Relaxed crystal structures

CdPuO4 (C2/m), relaxed in r2SCAN:
{"group": "C2/m", "cell": {"a": 6.955, "b": 3.782, "c": 6.069, "beta": 110.82}, "sites": [["Cd", "2a", 0, 0, 0], ["Pu", "2d", 0, 0.5, 0.5], ["O", "4i", 0.1375, 0, 0.4151], ["O", "4i", 0.382, 0, 0.1577]]}
